Relaxed structures from a DFT study of N(CH3)2 adsorbed on Si-terminated C54-TiSi2(111) precovered with 8.8 Si per nm²

They can include metastable forms and reference structures, such as a clean host or a free molecule. Learned potentials proposed many of the starting structures, and made any amorphous part.

A slab (C2H6NSi80Ti32), relaxed in rev-vdW-DF2 with the first 40 atoms held:
121
Lattice="13.9682 0 0 -5.9337 13.0041 0 0 0 25" pbc="T T F"
Si 10.981 0.555 6
Si 1.509 2.181 6
Si 6.006 3.806 6
Si 10.502 5.432 6
Si 1.03 7.057 6
Si 5.526 8.683 6
Si -3.946 10.308 6
Si 0.551 11.934 6
Si 8.08 1.548 6.934
Si -1.392 3.174 6.934
Si 3.104 4.799 6.934
Si 7.601 6.425 6.934
Si -1.871 8.05 6.934
Si 2.625 9.676 6.934
Si 7.122 11.301 6.934
Si -2.35 12.927 6.934
Ti 13.449 0.798 7.256
Ti 3.977 2.423 7.256
Ti 8.473 4.049 7.256
Ti -0.999 5.674 7.256
Ti 3.498 7.3 7.256
Ti 7.994 8.925 7.256
Ti -1.478 10.551 7.256
Ti 3.019 12.176 7.256
Ti 6.051 0.165 8.19
Ti 10.548 1.791 8.19
Ti 1.076 3.416 8.19
Ti 5.572 5.042 8.19
Ti 10.068 6.667 8.19
Ti 0.597 8.293 8.19
Ti 5.093 9.918 8.19
Ti -4.379 11.544 8.19
Si 1.948 1.04 8.512
Si 6.445 2.666 8.512
Si 10.941 4.291 8.512
Si 1.469 5.917 8.512
Si 5.965 7.542 8.512
Si -3.506 9.168 8.512
Si 0.99 10.793 8.512
Si 5.486 12.419 8.512
Si 8.529 0.413 9.442
Si 12.982 2.08 9.448
Si 3.538 3.674 9.421
Si 8.018 5.3 9.448
Si -1.439 6.94 9.42
Si 3.058 8.54 9.426
Si 7.537 10.183 9.446
Si -1.929 11.803 9.412
Si 4.313 1.293 9.694
Si 8.83 2.924 9.748
Si -0.648 4.55 9.705
Si 3.855 6.158 9.716
Si 8.348 7.777 9.695
Si -1.138 9.427 9.691
Si 3.378 11.025 9.718
Si 7.851 12.663 9.691
Si 10.911 0.669 10.622
Si 10.447 5.535 10.605
Si 5.458 8.764 10.626
Si 1.414 2.253 10.669
Si 5.903 3.879 10.709
Si 0.947 7.14 10.672
Si -4.041 10.375 10.662
Si 0.453 12.007 10.686
Ti 6.828 1.493 10.977
Ti 1.842 4.745 10.962
Ti -3.121 8.007 11.003
Ti 1.371 9.639 10.956
Ti -3.623 12.869 10.964
Ti 11.319 3.186 11.148
Ti 6.389 6.378 11.129
Ti 5.863 11.27 11.109
Ti 13.392 0.872 11.877
Ti 3.839 2.505 11.922
Ti -1.098 5.781 11.904
Ti 3.363 7.382 11.923
Ti 7.921 8.959 11.889
Ti -1.641 10.627 11.904
Ti 2.903 12.201 11.939
Ti 8.283 4.066 12.019
Si 4.764 0.143 12.175
Si 9.237 1.676 12.213
Si -0.174 3.434 12.189
Si 4.289 5.034 12.196
Si 8.836 6.609 12.166
Si -0.588 8.321 12.196
Si 3.773 9.823 12.161
Si 8.332 11.525 12.187
Si 5.259 12.945 13.024
Si 10.554 5.026 13.101
Si 5.699 7.877 13.12
Si 0.792 10.784 13.149
Si 1.904 1.07 13.187
Si 6.294 2.501 13.219
Si 1.412 5.978 13.153
Si -3.663 9.201 13.201
Si 7.124 0.288 13.474
Si 2.142 3.716 13.537
Si 1.719 8.596 13.535
Si 6.39 10.15 13.524
Si -3.281 11.82 13.539
Si 11.931 2.154 13.582
Si 6.364 5.387 13.603
Si -2.538 7.152 13.646
Si 9.788 3.051 14.159
Si 4.322 11.113 14.17
Si 4.544 3.747 14.343
Si 0.259 2.296 14.393
Si -0.217 7.182 14.399
Si 8.7 10.478 14.402
Si -0.861 12.016 14.352
N 6.052 6.891 14.75
H 8.14 7.313 14.837
Si 7.48 3.721 14.87
H 3.979 6.607 15.13
C 7.269 7.274 15.507
C 4.898 6.846 15.681
H 7.124 8.269 15.958
H 4.784 7.836 16.153
H 7.457 6.533 16.3
H 5.07 6.085 16.457

A slab (C2H6NSi80Ti32), relaxed in rev-vdW-DF2 with the first 40 atoms held:
121
Lattice="13.9682 0 0 -5.9337 13.0041 0 0 0 25" pbc="T T F"
Si 10.981 0.555 6
Si 1.509 2.181 6
Si 6.006 3.806 6
Si 10.502 5.432 6
Si 1.03 7.057 6
Si 5.526 8.683 6
Si -3.946 10.308 6
Si 0.551 11.934 6
Si 8.08 1.548 6.934
Si -1.392 3.174 6.934
Si 3.104 4.799 6.934
Si 7.601 6.425 6.934
Si -1.871 8.05 6.934
Si 2.625 9.676 6.934
Si 7.122 11.301 6.934
Si -2.35 12.927 6.934
Ti 13.449 0.798 7.256
Ti 3.977 2.423 7.256
Ti 8.473 4.049 7.256
Ti -0.999 5.674 7.256
Ti 3.498 7.3 7.256
Ti 7.994 8.925 7.256
Ti -1.478 10.551 7.256
Ti 3.019 12.176 7.256
Ti 6.051 0.165 8.19
Ti 10.548 1.791 8.19
Ti 1.076 3.416 8.19
Ti 5.572 5.042 8.19
Ti 10.068 6.667 8.19
Ti 0.597 8.293 8.19
Ti 5.093 9.918 8.19
Ti -4.379 11.544 8.19
Si 1.948 1.04 8.512
Si 6.445 2.666 8.512
Si 10.941 4.291 8.512
Si 1.469 5.917 8.512
Si 5.965 7.542 8.512
Si -3.506 9.168 8.512
Si 0.99 10.793 8.512
Si 5.486 12.419 8.512
Si 8.518 0.42 9.437
Si 3.538 3.678 9.419
Si 8.029 5.298 9.436
Si -1.419 6.952 9.414
Si 3.063 8.548 9.422
Si 7.534 10.184 9.445
Si -1.934 11.811 9.412
Si 12.985 2.072 9.457
Si 4.316 1.302 9.705
Si -0.626 4.55 9.709
Si 3.855 6.159 9.711
Si 8.32 7.795 9.669
Si -1.14 9.438 9.686
Si 3.374 11.032 9.719
Si 7.857 12.656 9.689
Si 8.836 2.924 9.757
Si 10.904 0.658 10.632
Si 10.569 5.515 10.556
Si 1.416 2.252 10.668
Si 5.916 3.899 10.728
Si 0.946 7.135 10.668
Si 5.464 8.744 10.709
Si -4.052 10.373 10.657
Si 0.443 12.015 10.678
Ti 1.352 9.644 10.945
Ti 6.822 1.498 10.971
Ti 1.868 4.746 10.99
Ti 6.379 6.379 11.026
Ti -3.11 8.009 11.007
Ti -3.627 12.863 10.98
Ti 5.851 11.255 11.107
Ti 11.317 3.165 11.158
Ti 13.402 0.853 11.871
Ti 3.828 2.515 11.945
Ti -1.065 5.777 11.902
Ti 3.329 7.365 11.92
Ti 7.939 8.933 11.922
Ti -1.64 10.632 11.905
Ti 2.874 12.225 11.943
Ti 8.291 4.092 12.01
Si 8.935 6.577 11.991
Si 3.727 9.835 12.117
Si 4.784 0.153 12.182
Si 9.229 1.682 12.217
Si -0.18 3.418 12.19
Si 4.35 5.064 12.232
Si -0.588 8.32 12.197
Si 8.308 11.49 12.196
Si 5.277 12.907 13.017
Si 10.615 4.964 13.063
Si 0.796 10.808 13.144
Si 1.88 1.05 13.195
Si 6.23 2.534 13.176
Si 1.412 5.976 13.178
Si 5.521 7.72 13.154
Si -3.626 9.207 13.205
Si 7.127 0.365 13.533
Si 1.714 8.618 13.542
Si 6.321 9.991 13.538
Si 11.942 2.114 13.559
Si 2.095 3.692 13.562
Si -2.551 7.114 13.639
Si -3.286 11.799 13.552
Si 7.392 6.52 13.692
Si 4.312 11.073 14.132
Si 9.841 3.011 14.164
Si 4.492 3.826 14.308
Si -0.872 12.012 14.345
Si 0.251 2.267 14.416
Si -0.23 7.182 14.391
Si 8.657 10.399 14.385
Si 6.86 4.409 14.516
N 7.563 4.04 16.053
H 8.722 5.805 16.122
H 6.475 2.242 16.284
C 7.159 2.889 16.85
C 8.439 4.959 16.765
H 8.041 2.287 17.133
H 9.365 4.444 17.081
H 7.941 5.36 17.668
H 6.65 3.214 17.776

A slab (C2H6NSi80Ti32), relaxed in rev-vdW-DF2 with the first 40 atoms held:
121
Lattice="13.9682 0 0 -5.9337 13.0041 0 0 0 25" pbc="T T F"
Si 10.981 0.555 6
Si 1.509 2.181 6
Si 6.006 3.806 6
Si 10.502 5.432 6
Si 1.03 7.057 6
Si 5.526 8.683 6
Si -3.946 10.308 6
Si 0.551 11.934 6
Si 8.08 1.548 6.934
Si -1.392 3.174 6.934
Si 3.104 4.799 6.934
Si 7.601 6.425 6.934
Si -1.871 8.05 6.934
Si 2.625 9.676 6.934
Si 7.122 11.301 6.934
Si -2.35 12.927 6.934
Ti 13.449 0.798 7.256
Ti 3.977 2.423 7.256
Ti 8.473 4.049 7.256
Ti -0.999 5.674 7.256
Ti 3.498 7.3 7.256
Ti 7.994 8.925 7.256
Ti -1.478 10.551 7.256
Ti 3.019 12.176 7.256
Ti 6.051 0.165 8.19
Ti 10.548 1.791 8.19
Ti 1.076 3.416 8.19
Ti 5.572 5.042 8.19
Ti 10.068 6.667 8.19
Ti 0.597 8.293 8.19
Ti 5.093 9.918 8.19
Ti -4.379 11.544 8.19
Si 1.948 1.04 8.512
Si 6.445 2.666 8.512
Si 10.941 4.291 8.512
Si 1.469 5.917 8.512
Si 5.965 7.542 8.512
Si -3.506 9.168 8.512
Si 0.99 10.793 8.512
Si 5.486 12.419 8.512
Si 8.526 0.414 9.438
Si 12.993 2.065 9.44
Si 3.543 3.674 9.418
Si 8.036 5.289 9.434
Si -1.433 6.943 9.417
Si 3.061 8.557 9.417
Si -1.932 11.809 9.417
Si 7.529 10.183 9.45
Si 4.32 1.302 9.715
Si 8.831 2.913 9.747
Si -0.642 4.544 9.695
Si 3.84 6.174 9.683
Si 8.331 7.777 9.688
Si -1.141 9.432 9.688
Si 3.38 11.032 9.723
Si 7.862 12.66 9.702
Si 10.905 0.655 10.625
Si 10.491 5.503 10.591
Si 1.44 2.255 10.685
Si 5.914 3.884 10.74
Si 0.936 7.134 10.662
Si 5.461 8.749 10.711
Si -4.053 10.373 10.662
Si 0.444 12.008 10.682
Ti 1.352 9.636 10.949
Ti 6.838 1.486 10.973
Ti 1.864 4.75 10.969
Ti 6.357 6.37 10.992
Ti -3.115 8.004 11.002
Ti -3.622 12.866 10.986
Ti 11.331 3.161 11.088
Ti 5.854 11.259 11.137
Ti 13.394 0.869 11.894
Ti 3.839 2.519 11.945
Ti -1.079 5.762 11.893
Ti 3.318 7.374 11.914
Ti 7.936 8.932 11.915
Ti -1.64 10.627 11.911
Ti 2.888 12.223 11.942
Ti 8.29 4.087 12.008
Si 4.266 5.084 12.144
Si 8.96 6.607 12.115
Si 3.721 9.833 12.137
Si 4.79 0.155 12.198
Si -0.176 3.419 12.158
Si -0.602 8.306 12.194
Si 8.313 11.494 12.2
Si 9.259 1.702 12.27
Si 5.254 12.963 13.042
Si 10.623 4.798 13.105
Si 1.881 1.052 13.205
Si 6.382 2.5 13.201
Si 1.367 5.909 13.194
Si 5.55 7.688 13.162
Si -3.621 9.177 13.219
Si 0.796 10.768 13.156
Si 7.141 0.303 13.541
Si 11.813 2.225 13.526
Si 1.697 8.58 13.546
Si 7.255 6.204 13.572
Si -2.607 7.03 13.604
Si 6.338 9.957 13.555
Si -3.296 11.797 13.554
Si 2.101 3.647 13.686
Si 4.876 4.033 14.132
Si 4.354 11.081 14.123
Si 9.529 3.035 14.34
Si 0.163 2.268 14.367
Si -0.277 7.146 14.368
Si 8.665 10.382 14.385
Si -0.861 11.992 14.351
Si 7.231 4.162 14.8
N 3.402 3.777 15.256
H 3.673 1.67 15.419
H 3.17 5.874 15.558
C 3.477 2.533 16.071
C 3.147 4.945 16.145
H 2.522 2.382 16.597
H 2.155 4.837 16.61
H 4.293 2.623 16.805
H 3.921 4.99 16.927

A slab (Si80Ti32), relaxed in rev-vdW-DF2 with the first 40 atoms held:
112
Lattice="13.9682 0 0 -5.9337 13.0041 0 0 0 25" pbc="T T F"
Si 10.981 0.555 6
Si 1.509 2.181 6
Si 6.006 3.806 6
Si 10.502 5.432 6
Si 1.03 7.057 6
Si 5.526 8.683 6
Si -3.946 10.308 6
Si 0.551 11.934 6
Si 8.08 1.548 6.934
Si -1.392 3.174 6.934
Si 3.104 4.799 6.934
Si 7.601 6.425 6.934
Si -1.871 8.05 6.934
Si 2.625 9.676 6.934
Si 7.122 11.301 6.934
Si -2.35 12.927 6.934
Ti 13.449 0.798 7.256
Ti 3.977 2.423 7.256
Ti 8.473 4.049 7.256
Ti -0.999 5.674 7.256
Ti 3.498 7.3 7.256
Ti 7.994 8.925 7.256
Ti -1.478 10.551 7.256
Ti 3.019 12.176 7.256
Ti 6.051 0.165 8.19
Ti 10.548 1.791 8.19
Ti 1.076 3.416 8.19
Ti 5.572 5.042 8.19
Ti 10.068 6.667 8.19
Ti 0.597 8.293 8.19
Ti 5.093 9.918 8.19
Ti -4.379 11.544 8.19
Si 1.948 1.04 8.512
Si 6.445 2.666 8.512
Si 10.941 4.291 8.512
Si 1.469 5.917 8.512
Si 5.965 7.542 8.512
Si -3.506 9.168 8.512
Si 0.99 10.793 8.512
Si 5.486 12.419 8.512
Si 8.518 0.415 9.44
Si 12.995 2.066 9.44
Si 3.537 3.679 9.418
Si 8.037 5.286 9.432
Si -1.433 6.942 9.418
Si 3.06 8.547 9.423
Si -1.935 11.808 9.415
Si 7.527 10.183 9.452
Si 4.319 1.299 9.708
Si 8.833 2.91 9.743
Si -0.638 4.551 9.694
Si 3.851 6.16 9.71
Si 8.332 7.774 9.695
Si -1.14 9.433 9.688
Si 3.38 11.029 9.726
Si 7.86 12.661 9.705
Si 10.898 0.654 10.62
Si 10.469 5.506 10.602
Si 1.431 2.255 10.669
Si 5.904 3.889 10.719
Si 0.945 7.132 10.67
Si 5.461 8.745 10.722
Si -4.054 10.373 10.663
Si 0.446 12.013 10.677
Ti 1.349 9.641 10.946
Ti 6.829 1.501 10.977
Ti 1.873 4.75 10.987
Ti 6.359 6.369 10.982
Ti -3.107 8.007 11.005
Ti -3.627 12.863 10.982
Ti 11.334 3.162 11.085
Ti 5.848 11.258 11.142
Ti 13.376 0.873 11.891
Ti 3.83 2.508 11.949
Ti -1.079 5.764 11.893
Ti 3.338 7.359 11.931
Ti 7.937 8.936 11.915
Ti -1.639 10.625 11.908
Ti 2.872 12.224 11.945
Ti 8.304 4.096 11.986
Si 3.714 9.827 12.137
Si 4.785 0.148 12.177
Si -0.155 3.418 12.158
Si 4.354 5.062 12.235
Si 8.968 6.621 12.161
Si -0.592 8.307 12.195
Si 8.311 11.503 12.2
Si 9.244 1.703 12.269
Si 5.228 12.976 13.036
Si 10.654 4.777 13.103
Si 1.842 1.05 13.199
Si 6.249 2.597 13.178
Si 1.391 5.954 13.182
Si 5.576 7.689 13.17
Si -3.622 9.179 13.225
Si 0.801 10.803 13.155
Si 7.108 0.38 13.509
Si 11.78 2.243 13.537
Si 7.213 6.109 13.539
Si 1.697 8.6 13.537
Si 2.118 3.669 13.586
Si -2.606 7.028 13.606
Si 6.35 9.966 13.564
Si -3.282 11.809 13.559
Si 4.355 11.078 14.113
Si 0.167 2.301 14.348
Si 9.455 3.069 14.307
Si 4.529 3.87 14.317
Si -0.863 12.026 14.347
Si -0.268 7.158 14.376
Si 8.671 10.396 14.382
Si 7.209 4.096 14.797
